Relaxed crystal structures

Be3N2 (R-3m), relaxed in r2SCAN:
{"group": "R-3m", "cell": {"a": 2.977, "c": 15.427}, "sites": [["Be", "3a", 0, 0, 0], ["N", "6c", 0, 0, 0.0979], ["Be", "6c", 0, 0, 0.2123]]}

CaBe2N2 (P4/mbm), relaxed in r2SCAN:
{"group": "P4/mbm", "cell": {"a": 5.514, "c": 3.54}, "sites": [["Ca", "2a", 0, 0, 0], ["Be", "4h", 0.3736, 0.8736, 0.5], ["N", "4h", 0.1697, 0.6697, 0.5]]}

ZnBe2N2 (P63mc), relaxed in r2SCANh:
{"group": "P6_3mc", "cell": {"a": 2.946, "c": 10.821}, "sites": [["Zn", "2b", "1/3", "2/3", 0.1166], ["N", "2b", "1/3", "2/3", 0.2935], ["Be", "2b", "1/3", "2/3", 0.4489], ["Be", "2a", 0, 0, 0.3148], ["N", "2a", 0, 0, 0.0007]]}

ZnBe2N2 (P42/nmc), relaxed in r2SCANh:
{"group": "P4_2/nmc", "origin": 1, "cell": {"a": 3.017, "c": 9.178}, "sites": [["Zn", "2a", 0, 0, 0], ["Be", "4c", 0, 0, 0.266], ["N", "4d", 0, 0.5, 0.1544]]}

ZnBe2N2 (P-4m2), relaxed in r2SCANh:
{"group": "P-4m2", "cell": {"a": 2.992, "c": 4.662}, "sites": [["Zn", "1a", 0, 0, 0], ["Be", "1d", 0, 0, 0.5], ["Be", "1c", 0.5, 0.5, 0.5], ["N", "2g", 0, 0.5, 0.3109]]}

ZnBe2N2 (C2/m), relaxed in r2SCANh:
{"group": "C2/m", "cell": {"a": 9.845, "b": 2.934, "c": 5.744, "beta": 100.46}, "sites": [["Zn", "4i", 0.3454, 0, 0.4169], ["Be", "4i", 0.1791, 0, 0.0507], ["Be", "4i", 0.5465, 0, 0.1874], ["N", "4i", 0.3716, 0, 0.0804], ["N", "4i", 0.1221, 0, 0.3223]]}

ZnBe2N2 (Cm), relaxed in r2SCANh:
{"group": "Cm", "cell": {"a": 9.87, "b": 2.95, "c": 5.72, "beta": 99.81}, "sites": [["Zn", "2a", 0.081, 0, 0.44], ["Zn", "2a", 0.8524, 0, 0.6395], ["Be", "2a", 0.2103, 0, 0.8372], ["Be", "2a", 0.5766, 0, 0.9489], ["Be", "2a", 0.9422, 0, 0.064], ["Be", "2a", 0.3026, 0, 0.217], ["N", "2a", 0.1284, 0, 0.0907], ["N", "2a", 0.3917, 0, 0.9102], ["N", "2a", 0.8754, 0, 0.3151], ["N", "2a", 0.6499, 0, 0.6893]]}
